Relaxed crystal structures

TlSn2As2 (R-3m), relaxed in r2SCAN+rVV10:
{"group": "R-3m", "cell": {"a": 4.08, "c": 27.693}, "sites": [["Tl", "3a", 0, 0, 0], ["Sn", "6c", 0, 0, 0.2089], ["As", "6c", 0, 0, 0.4093]]}

Zr2AsS2 (R-3m), relaxed in r2SCAN+rVV10:
{"group": "R-3m", "cell": {"a": 3.733, "c": 27.13}, "sites": [["As", "3a", 0, 0, 0], ["Zr", "6c", 0, 0, 0.3943], ["S", "6c", 0, 0, 0.2208]]}

Ti3As2S6 (R-3m), relaxed in r2SCAN+rVV10:
{"group": "R-3m", "cell": {"a": 3.451, "c": 63.742}, "sites": [["As", "6c", 0, 0, 0.3224], ["S", "6c", 0, 0, 0.0556], ["Ti", "6c", 0, 0, 0.411], ["S", "6c", 0, 0, 0.234], ["S", "6c", 0, 0, 0.1449], ["Ti", "3b", 0, 0, 0.5]]}

Ti3As2S6 (R-3m), relaxed in r2SCAN:
{"group": "R-3m", "cell": {"a": 3.457, "c": 68.015}, "sites": [["As", "6c", 0, 0, 0.323], ["S", "6c", 0, 0, 0.0589], ["Ti", "6c", 0, 0, 0.4127], ["S", "6c", 0, 0, 0.2335], ["S", "6c", 0, 0, 0.1462], ["Ti", "3b", 0, 0, 0.5]]}

NbAsS2 (R-3m), relaxed in r2SCAN+rVV10:
{"group": "R-3m", "cell": {"a": 3.4, "c": 48.754}, "sites": [["As", "6c", 0, 0, 0.3187], ["S", "6c", 0, 0, 0.0741], ["Nb", "6c", 0, 0, 0.439], ["S", "6c", 0, 0, 0.1371]]}

TaAsS2 (R-3m), relaxed in r2SCAN+rVV10:
{"group": "R-3m", "cell": {"a": 3.372, "c": 50.71}, "sites": [["As", "6c", 0, 0, 0.319], ["S", "6c", 0, 0, 0.0764], ["Ta", "6c", 0, 0, 0.4402], ["S", "6c", 0, 0, 0.1372]]}

Ti3As2S6 (R-3m), relaxed in r2SCAN+rVV10:
{"group": "R-3m", "cell": {"a": 3.451, "c": 128.5}, "sites": [["Ti", "3a", 0, 0, 0], ["S", "6c", 0, 0, 0.3442], ["As", "6c", 0, 0, 0.3004], ["As", "6c", 0, 0, 0.0438], ["S", "6c", 0, 0, 0.3996], ["Ti", "6c", 0, 0, 0.2562], ["S", "6c", 0, 0, 0.0879], ["S", "6c", 0, 0, 0.4439], ["Ti", "6c", 0, 0, 0.2119], ["S", "6c", 0, 0, 0.1322], ["S", "6c", 0, 0, 0.1775], ["Ti", "3b", 0, 0, 0.5]]}

Ti3As2S6 (R-3m), relaxed in r2SCAN+rVV10:
{"group": "R-3m", "cell": {"a": 3.439, "c": 66.198}, "sites": [["As", "6c", 0, 0, 0.3441], ["S", "6c", 0, 0, 0.0592], ["Ti", "6c", 0, 0, 0.4137], ["S", "6c", 0, 0, 0.232], ["S", "6c", 0, 0, 0.1456], ["Ti", "3b", 0, 0, 0.5]]}

Ti3As2S6 (R-3m), relaxed in r2SCAN+rVV10:
{"group": "R-3m", "cell": {"a": 3.453, "c": 128.463}, "sites": [["As", "6c", 0, 0, 0.3454], ["As", "6c", 0, 0, 0.0229], ["S", "6c", 0, 0, 0.2884], ["Ti", "6c", 0, 0, 0.3892], ["S", "6c", 0, 0, 0.0666], ["S", "6c", 0, 0, 0.2441], ["Ti", "6c", 0, 0, 0.4334], ["S", "6c", 0, 0, 0.1109], ["S", "6c", 0, 0, 0.1997], ["Ti", "6c", 0, 0, 0.4778], ["S", "6c", 0, 0, 0.1553]]}
